Relaxed structures: Fm-3m BaF2(110) on I-42d MgSiAs2(100)

5 cells of BaF2(110) on 2 of MgSiAs2(100), with [001] along [010]; the film is strained by −1.9% and −4.1% in the plane and +3.0% along its normal. The learned potential PET-MAD placed the film on the substrate, for up to three pairs of terminations. DFT then relaxed up to 6 Å on each side of the interface, with the rest of the substrate held and the rest of the film rigid, and the same atoms of each slab alone.

The interface (64 As, 45 Ba, 90 F, 32 Mg and 32 Si atoms), relaxed in r2SCAN+rVV10:
263
Lattice="5.9008 0 0 0 21.3394 0 0 0 57.6" pbc="T T F"
Si 5.177 6.379 7.206
Si 5.177 17.049 7.206
As 2.056 1.557 8.689
As 5.108 4.639 8.699
As 2.056 12.227 8.689
As 5.108 15.308 8.699
Mg 0.408 10.383 8.807
Mg 0.408 21.053 8.807
As 0.957 6.447 8.916
As 0.957 17.117 8.916
As 4.189 9.03 8.991
As 4.189 19.699 8.991
Si 2.952 0.053 10.242
Mg 0.185 2.61 10.238
Mg 3.007 5.276 10.239
Si 2.952 10.723 10.242
Mg 0.185 13.279 10.238
Mg 3.007 15.946 10.239
Si 5.774 7.956 10.429
Si 5.774 18.626 10.429
As 1.447 9.343 11.546
As 1.447 20.013 11.546
As 4.251 1.348 11.765
As 4.251 12.017 11.765
As 4.557 6.618 11.881
As 4.557 17.288 11.881
As 1.49 4.01 12.001
As 1.49 14.68 12.001
Mg 0 0 13.276
Si 2.95 2.667 13.276
Si 0 5.335 13.276
Mg 2.95 8.002 13.276
Mg 0 10.67 13.276
Si 2.95 13.337 13.276
Si 0 16.005 13.276
Mg 2.95 18.672 13.276
As 4.426 4.001 14.538
As 4.426 14.671 14.538
As 1.688 1.334 14.751
As 1.262 6.669 14.751
As 1.688 12.003 14.751
As 1.262 17.338 14.751
As 4.426 9.336 14.963
As 4.426 20.006 14.963
Si 2.95 0 16.226
Mg 0 2.667 16.226
Mg 2.95 5.335 16.226
Si 0 8.002 16.226
Si 2.95 10.67 16.226
Mg 0 13.337 16.226
Mg 2.95 16.005 16.226
Si 0 18.672 16.226
As 1.475 9.336 17.488
As 1.475 20.006 17.488
As 4.213 1.334 17.701
As 4.638 6.669 17.701
As 4.213 12.003 17.701
As 4.638 17.338 17.701
As 1.475 4.001 17.914
As 1.475 14.671 17.914
Mg 0 0 19.176
Si 2.95 2.667 19.176
Si 0 5.335 19.176
Mg 2.95 8.002 19.176
Mg 0 10.67 19.176
Si 2.95 13.337 19.176
Si 0 16.005 19.176
Mg 2.95 18.672 19.176
As 4.426 4.001 20.439
As 4.426 14.671 20.439
As 1.688 1.334 20.652
As 1.262 6.669 20.652
As 1.688 12.003 20.652
As 1.262 17.338 20.652
As 4.426 9.336 20.864
As 4.426 20.006 20.864
Si 2.95 0 22.127
Mg 0 2.667 22.127
Mg 2.95 5.335 22.127
Si 0 8.002 22.127
Si 2.95 10.67 22.127
Mg 0 13.337 22.127
Mg 2.95 16.005 22.127
Si 0 18.672 22.127
As 1.475 9.336 23.389
As 1.475 20.006 23.389
As 4.213 1.334 23.602
As 4.638 6.669 23.602
As 4.213 12.003 23.602
As 4.638 17.338 23.602
As 1.475 4.001 23.815
As 1.475 14.671 23.815
Mg 0 0 25.077
Si 2.95 2.667 25.077
Si 0 5.335 25.077
Mg 2.95 8.002 25.077
Mg 0 10.67 25.077
Si 2.95 13.337 25.077
Si 0 16.005 25.077
Mg 2.95 18.672 25.077
As 4.351 4.061 26.332
As 4.487 14.593 26.357
As 1.342 17.245 26.547
As 1.169 6.75 26.556
As 1.646 12.091 26.562
As 1.839 1.253 26.716
As 4.386 9.366 26.667
As 4.573 19.847 26.67
Si 2.868 10.629 27.902
Mg 5.668 2.607 27.971
Si 0.05 18.512 28.039
Si 3.11 20.981 28.032
Mg 2.895 5.538 28.071
Si 5.723 8.04 28.067
Mg 3.025 15.901 28.051
Mg 0.111 13.396 28.235
Si 2.468 2.362 28.907
As 1.269 9.554 29.217
As 1.465 19.928 29.33
As 4.32 11.62 29.505
As 4.826 17.119 29.461
As 4.207 1.062 29.57
As 1.237 4.043 29.581
As 4.572 6.754 29.6
As 1.678 14.714 30.062
Si 3.081 13.099 30.711
Mg 3.167 8.673 30.761
Mg 2.78 18.017 30.769
F 4.26 13.635 31.87
F 2.369 12.258 32.033
Ba 0.114 10.939 32.174
F 1.442 17.795 32.209
F 1.8 8.863 32.304
F 4.391 9.019 32.295
Ba 5.633 15.891 32.311
Ba 5.767 20.01 32.342
F 3.982 17.97 32.407
Ba 5.871 2.712 32.508
Ba 0.082 6.755 32.487
F 1.401 0.585 32.621
F 4.46 4.815 32.723
F 4.419 0.635 32.805
F 1.445 4.768 32.815
F 4.499 11.331 34.439
F 1.295 15.438 34.474
F 1.391 11.245 34.566
Ba 2.89 13.359 34.645
F 4.332 15.505 34.595
F 1.266 19.709 34.636
Ba 2.845 0.577 34.73
F 4.505 7.064 34.694
Ba 2.988 9.112 34.681
Ba 2.786 17.683 34.712
F 4.347 19.691 34.725
F 1.39 2.707 34.8
F 4.409 2.682 34.811
Ba 2.968 4.824 34.769
F 1.482 7.069 34.776
F 4.306 13.356 36.849
Ba 5.886 6.979 36.944
F 1.502 9.184 36.906
F 4.366 9.17 36.928
Ba 5.867 11.243 36.892
F 1.476 13.392 36.852
Ba 5.816 15.504 36.905
F 1.406 17.593 36.941
F 4.285 17.58 36.905
Ba 5.802 19.785 36.925
F 1.419 0.518 37
F 4.326 0.546 36.985
Ba 5.85 2.7 36.957
F 1.459 4.862 36.993
F 4.391 4.883 37.023
Ba 2.894 0.572 39.182
F 1.386 2.705 39.182
F 4.402 2.707 39.182
Ba 2.894 4.84 39.182
F 1.386 6.973 39.182
F 4.402 6.975 39.182
Ba 2.894 9.108 39.182
F 1.386 11.241 39.182
F 4.402 11.242 39.182
Ba 2.894 13.376 39.182
F 1.386 15.509 39.182
F 4.402 15.51 39.182
Ba 2.894 17.643 39.182
F 1.386 19.776 39.182
F 4.402 19.778 39.182
F 1.452 0.573 41.423
F 4.336 0.571 41.422
Ba 5.845 2.706 41.423
F 1.452 4.841 41.423
F 4.336 4.839 41.422
Ba 5.845 6.974 41.423
F 1.452 9.109 41.423
F 4.336 9.107 41.422
Ba 5.845 11.242 41.423
F 1.452 13.377 41.423
F 4.336 13.375 41.422
Ba 5.845 15.509 41.423
F 1.452 17.644 41.423
F 4.336 17.643 41.422
Ba 5.845 19.777 41.423
Ba 2.894 0.572 43.663
F 1.386 2.705 43.663
F 4.402 2.707 43.664
Ba 2.894 4.84 43.663
F 1.386 6.973 43.663
F 4.402 6.975 43.664
Ba 2.894 9.108 43.663
F 1.386 11.241 43.663
F 4.402 11.242 43.664
Ba 2.894 13.376 43.663
F 1.386 15.509 43.663
F 4.402 15.51 43.664
Ba 2.894 17.643 43.663
F 1.386 19.776 43.663
F 4.402 19.778 43.664
F 1.461 0.57 45.922
F 4.331 0.57 45.922
Ba 5.845 2.704 45.897
F 1.461 4.838 45.922
F 4.331 4.837 45.922
Ba 5.845 6.972 45.897
F 1.461 9.106 45.922
F 4.331 9.105 45.922
Ba 5.845 11.24 45.897
F 1.461 13.374 45.922
F 4.331 13.373 45.922
Ba 5.845 15.508 45.897
F 1.461 17.642 45.922
F 4.331 17.641 45.922
Ba 5.845 19.776 45.897
Ba 2.895 0.568 48.21
F 1.373 2.702 48.153
F 4.418 2.702 48.154
Ba 2.895 4.835 48.21
F 1.373 6.97 48.153
F 4.418 6.97 48.154
Ba 2.895 9.103 48.21
F 1.373 11.238 48.153
F 4.418 11.237 48.154
Ba 2.895 13.371 48.21
F 1.373 15.505 48.153
F 4.418 15.505 48.154
Ba 2.895 17.639 48.21
F 1.373 19.773 48.153
F 4.418 19.773 48.154
Ba 5.845 2.698 50.288
Ba 5.845 6.966 50.288
Ba 5.845 11.234 50.288
Ba 5.845 15.502 50.288
Ba 5.845 19.77 50.288
F 1.373 0.564 50.361
F 4.419 0.563 50.36
F 1.373 4.832 50.361
F 4.419 4.831 50.36
F 1.373 9.1 50.361
F 4.419 9.099 50.36
F 1.373 13.368 50.361
F 4.419 13.367 50.36
F 1.373 17.636 50.361
F 4.419 17.635 50.36

The strained slab of Fm-3m BaF2(110) alone (45 Ba and 90 F atoms), relaxed in r2SCAN+rVV10:
135
Lattice="5.9008 0 0 0 21.3394 0 0 0 32" pbc="T T F"
F 1.385 0.559 7.072
F 4.416 0.559 7.073
Ba 5.851 2.693 7.129
F 1.385 4.827 7.072
F 4.416 4.827 7.073
Ba 5.851 6.961 7.129
F 1.385 9.095 7.072
F 4.416 9.095 7.073
Ba 5.851 11.229 7.129
F 1.385 13.363 7.072
F 4.416 13.363 7.073
Ba 5.851 15.497 7.129
F 1.385 17.631 7.072
F 4.416 17.631 7.073
Ba 5.851 19.765 7.129
Ba 2.9 0.561 9.218
Ba 2.9 4.829 9.218
Ba 2.9 9.097 9.218
Ba 2.9 13.364 9.218
Ba 2.9 17.632 9.218
F 1.376 2.695 9.27
F 4.425 2.695 9.27
F 1.376 6.962 9.27
F 4.425 6.962 9.27
F 1.376 11.23 9.27
F 4.425 11.23 9.27
F 1.376 15.498 9.27
F 4.425 15.498 9.27
F 1.376 19.766 9.27
F 4.425 19.766 9.27
F 1.464 0.562 11.505
F 4.336 0.563 11.505
Ba 5.85 2.696 11.527
F 1.464 4.83 11.505
F 4.336 4.83 11.505
Ba 5.85 6.964 11.527
F 1.464 9.098 11.505
F 4.336 9.098 11.505
Ba 5.85 11.232 11.527
F 1.464 13.366 11.505
F 4.336 13.366 11.505
Ba 5.85 15.5 11.527
F 1.464 17.634 11.505
F 4.336 17.634 11.505
Ba 5.85 19.768 11.527
Ba 2.9 0.565 13.759
F 1.391 2.698 13.759
F 4.407 2.7 13.76
Ba 2.9 4.833 13.759
F 1.391 6.966 13.759
F 4.407 6.967 13.76
Ba 2.9 9.101 13.759
F 1.391 11.234 13.759
F 4.407 11.235 13.76
Ba 2.9 13.368 13.759
F 1.391 15.501 13.759
F 4.407 15.503 13.76
Ba 2.9 17.636 13.759
F 1.391 19.769 13.759
F 4.407 19.771 13.76
F 1.457 0.566 16
F 4.341 0.564 16
Ba 5.85 2.699 16
F 1.457 4.833 16
F 4.341 4.832 16
Ba 5.85 6.967 16
F 1.457 9.101 16
F 4.341 9.1 16
Ba 5.85 11.235 16
F 1.457 13.369 16
F 4.341 13.367 16
Ba 5.85 15.502 16
F 1.457 17.637 16
F 4.341 17.635 16
Ba 5.85 19.77 16
Ba 2.9 0.565 18.241
F 1.391 2.698 18.241
F 4.407 2.7 18.241
Ba 2.9 4.833 18.241
F 1.391 6.966 18.241
F 4.407 6.967 18.241
Ba 2.9 9.101 18.241
F 1.391 11.234 18.241
F 4.407 11.235 18.241
Ba 2.9 13.368 18.241
F 1.391 15.501 18.241
F 4.407 15.503 18.241
Ba 2.9 17.636 18.241
F 1.391 19.769 18.241
F 4.407 19.771 18.241
F 1.466 0.563 20.5
F 4.336 0.562 20.499
Ba 5.85 2.697 20.475
F 1.466 4.831 20.5
F 4.336 4.83 20.499
Ba 5.85 6.965 20.475
F 1.466 9.098 20.5
F 4.336 9.098 20.499
Ba 5.85 11.232 20.475
F 1.466 13.366 20.5
F 4.336 13.366 20.499
Ba 5.85 15.5 20.475
F 1.466 17.634 20.5
F 4.336 17.634 20.499
Ba 5.85 19.768 20.475
F 1.378 2.695 22.73
F 4.423 2.695 22.731
F 1.378 6.963 22.73
F 4.423 6.962 22.731
F 1.378 11.23 22.73
F 4.423 11.23 22.731
F 1.378 15.498 22.73
F 4.423 15.498 22.731
F 1.378 19.766 22.73
F 4.423 19.766 22.731
Ba 2.9 0.56 22.787
Ba 2.9 4.828 22.787
Ba 2.9 9.096 22.787
Ba 2.9 13.364 22.787
Ba 2.9 17.632 22.787
F 1.378 0.557 24.938
F 4.425 0.556 24.937
Ba 5.851 2.691 24.866
F 1.378 4.825 24.938
F 4.425 4.824 24.937
Ba 5.851 6.959 24.866
F 1.378 9.093 24.938
F 4.425 9.092 24.937
Ba 5.851 11.227 24.866
F 1.378 13.361 24.938
F 4.425 13.36 24.937
Ba 5.851 15.495 24.866
F 1.378 17.628 24.938
F 4.425 17.628 24.937
Ba 5.851 19.762 24.866

The interface (64 As, 45 Ba, 90 F, 32 Mg and 32 Si atoms), relaxed in r2SCAN+rVV10:
263
Lattice="5.9008 0 0 0 21.3394 0 0 0 57.6" pbc="T T F"
As 1.778 7.577 6.553
As 1.778 18.247 6.553
As 3.775 9.164 6.806
As 3.775 19.834 6.806
Si 5.88 8.213 8.12
Si 5.88 18.883 8.12
Si 2.552 0.045 8.176
Si 2.552 10.715 8.176
Mg 2.563 5.86 8.313
Mg 2.563 16.529 8.313
Mg 0.601 1.802 8.494
Mg 0.601 12.471 8.494
As 4.123 1.326 9.465
As 4.724 6.591 9.462
As 4.123 11.996 9.465
As 4.724 17.261 9.462
As 1.255 9.426 9.685
As 1.255 20.096 9.685
As 1.462 3.968 9.75
As 1.462 14.637 9.75
Si 2.983 2.676 11.038
Mg 2.996 7.977 11.041
Si 2.983 13.346 11.038
Mg 2.996 18.647 11.041
Si 5.893 5.321 11.056
Si 5.893 15.99 11.056
Mg 5.717 0.164 11.207
Mg 5.717 10.833 11.207
As 4.426 4.001 12.33
As 4.426 14.671 12.33
As 1.688 1.334 12.543
As 1.262 6.669 12.543
As 1.688 12.003 12.543
As 1.262 17.338 12.543
As 4.426 9.336 12.756
As 4.426 20.006 12.756
Si 2.95 0 14.018
Mg 0 2.667 14.018
Mg 2.95 5.335 14.018
Si 0 8.002 14.018
Si 2.95 10.67 14.018
Mg 0 13.337 14.018
Mg 2.95 16.005 14.018
Si 0 18.672 14.018
As 1.475 9.336 15.28
As 1.475 20.006 15.28
As 4.213 1.334 15.493
As 4.638 6.669 15.493
As 4.213 12.003 15.493
As 4.638 17.338 15.493
As 1.475 4.001 15.706
As 1.475 14.671 15.706
Mg 0 0 16.968
Si 2.95 2.667 16.968
Si 0 5.335 16.968
Mg 2.95 8.002 16.968
Mg 0 10.67 16.968
Si 2.95 13.337 16.968
Si 0 16.005 16.968
Mg 2.95 18.672 16.968
As 4.426 4.001 18.231
As 4.426 14.671 18.231
As 1.688 1.334 18.444
As 1.262 6.669 18.444
As 1.688 12.003 18.444
As 1.262 17.338 18.444
As 4.426 9.336 18.656
As 4.426 20.006 18.656
Si 2.95 0 19.919
Mg 0 2.667 19.919
Mg 2.95 5.335 19.919
Si 0 8.002 19.919
Si 2.95 10.67 19.919
Mg 0 13.337 19.919
Mg 2.95 16.005 19.919
Si 0 18.672 19.919
As 1.475 9.336 21.181
As 1.475 20.006 21.181
As 4.213 1.334 21.394
As 4.638 6.669 21.394
As 4.213 12.003 21.394
As 4.638 17.338 21.394
As 1.475 4.001 21.607
As 1.475 14.671 21.607
Mg 0 0 22.869
Si 2.95 2.667 22.869
Si 0 5.335 22.869
Mg 2.95 8.002 22.869
Mg 0 10.67 22.869
Si 2.95 13.337 22.869
Si 0 16.005 22.869
Mg 2.95 18.672 22.869
As 4.426 4.001 24.132
As 4.426 14.671 24.132
As 1.688 1.334 24.344
As 1.262 6.669 24.344
As 1.688 12.003 24.344
As 1.262 17.338 24.344
As 4.432 19.994 24.548
As 4.423 9.338 24.552
Mg 3.157 5.524 25.685
Mg 3.148 16.184 25.703
Mg 5.856 2.647 25.838
Si 5.869 8.03 25.841
Si 2.963 10.646 25.832
Mg 5.852 13.312 25.85
Si 2.97 21.304 25.822
Si 5.872 18.693 25.853
As 1.672 4.103 27.147
As 1.491 9.307 27.139
As 1.502 19.972 27.143
As 1.656 14.773 27.175
As 4.151 1.251 27.39
As 4.721 6.704 27.411
As 4.129 11.934 27.413
As 4.718 17.37 27.428
Mg 2.386 7.195 28.463
Mg 2.394 17.885 28.52
Mg 0.414 0.545 28.574
Mg 0.363 11.167 28.606
Si 2.95 2.862 28.68
Si 0.436 5.437 28.66
Si 2.931 13.546 28.717
Si 0.43 16.109 28.69
As 5.086 3.804 29.919
As 5.064 14.503 30.007
As 1.203 2.285 30.328
As 1.156 12.943 30.32
F 2.881 10.078 33.139
F 5.755 10.082 33.112
F 2.854 18.616 33.063
F 5.737 18.634 33.134
F 2.838 1.524 33.167
F 5.704 1.544 33.197
F 5.723 5.82 33.222
F 2.843 5.857 33.171
Ba 4.311 12.235 33.203
F 2.874 14.362 33.204
Ba 4.321 16.47 33.205
Ba 4.29 20.754 33.237
Ba 4.26 3.697 33.265
Ba 4.32 7.951 33.267
F 5.75 14.354 33.27
Ba 1.335 1.546 35.326
Ba 1.346 5.822 35.336
Ba 1.36 10.099 35.296
Ba 1.371 14.354 35.342
Ba 1.358 18.614 35.287
F 2.84 3.682 35.413
F 5.723 3.684 35.397
F 2.876 7.96 35.384
F 5.739 7.971 35.391
F 2.891 12.213 35.361
F 5.734 12.211 35.364
F 2.89 16.504 35.359
F 5.74 16.5 35.369
F 2.87 20.746 35.366
F 5.724 20.74 35.367
F 2.786 1.542 37.606
F 5.811 1.544 37.611
Ba 4.299 3.683 37.635
F 2.791 5.825 37.615
F 5.811 5.823 37.614
Ba 4.303 7.961 37.634
F 2.787 10.093 37.599
F 5.825 10.089 37.6
Ba 4.31 12.219 37.62
F 2.802 14.357 37.62
F 5.82 14.356 37.612
Ba 4.309 16.494 37.62
F 2.785 18.62 37.595
F 5.827 18.625 37.593
Ba 4.301 20.749 37.626
Ba 1.354 1.552 39.858
F 2.862 3.686 39.858
F 5.746 3.685 39.858
Ba 1.354 5.819 39.858
F 2.862 7.954 39.858
F 5.746 7.953 39.858
Ba 1.354 10.087 39.858
F 2.862 12.222 39.858
F 5.746 12.22 39.858
Ba 1.354 14.355 39.858
F 2.862 16.49 39.858
F 5.746 16.488 39.858
Ba 1.354 18.623 39.858
F 2.862 20.758 39.858
F 5.746 20.756 39.858
F 2.796 1.551 42.098
F 5.812 1.552 42.099
Ba 4.304 3.686 42.099
F 2.796 5.819 42.098
F 5.812 5.82 42.099
Ba 4.304 7.953 42.099
F 2.796 10.086 42.098
F 5.812 10.088 42.099
Ba 4.304 12.221 42.099
F 2.796 14.354 42.098
F 5.812 14.356 42.099
Ba 4.304 16.489 42.099
F 2.796 18.622 42.098
F 5.812 18.624 42.099
Ba 4.304 20.757 42.099
Ba 1.354 1.552 44.339
F 2.862 3.686 44.34
F 5.746 3.685 44.339
Ba 1.354 5.819 44.339
F 2.862 7.954 44.34
F 5.746 7.953 44.339
Ba 1.354 10.087 44.339
F 2.862 12.222 44.34
F 5.746 12.22 44.339
Ba 1.354 14.355 44.339
F 2.862 16.49 44.34
F 5.746 16.488 44.339
Ba 1.354 18.623 44.339
F 2.862 20.758 44.34
F 5.746 20.756 44.339
F 2.791 1.549 46.598
F 5.821 1.55 46.598
Ba 4.305 3.684 46.573
F 2.791 5.817 46.598
F 5.821 5.818 46.598
Ba 4.305 7.951 46.573
F 2.791 10.085 46.598
F 5.821 10.085 46.598
Ba 4.305 12.219 46.573
F 2.791 14.353 46.598
F 5.821 14.353 46.598
Ba 4.305 16.487 46.573
F 2.791 18.621 46.598
F 5.821 18.621 46.598
Ba 4.305 20.755 46.573
F 2.878 3.681 48.83
F 5.733 3.682 48.829
F 2.878 7.949 48.83
F 5.733 7.949 48.829
F 2.878 12.217 48.83
F 5.733 12.217 48.829
F 2.878 16.485 48.83
F 5.733 16.485 48.829
F 2.878 20.753 48.83
F 5.733 20.753 48.829
Ba 1.354 1.547 48.886
Ba 1.354 5.815 48.886
Ba 1.354 10.083 48.886
Ba 1.354 14.351 48.886
Ba 1.354 18.619 48.886
F 2.879 1.543 51.036
F 5.733 1.544 51.037
Ba 4.305 3.678 50.964
F 2.879 5.811 51.036
F 5.733 5.812 51.037
Ba 4.305 7.946 50.964
F 2.879 10.079 51.036
F 5.733 10.08 51.037
Ba 4.305 12.213 50.964
F 2.879 14.347 51.036
F 5.733 14.347 51.037
Ba 4.305 16.481 50.964
F 2.879 18.614 51.036
F 5.733 18.615 51.037
Ba 4.305 20.749 50.964
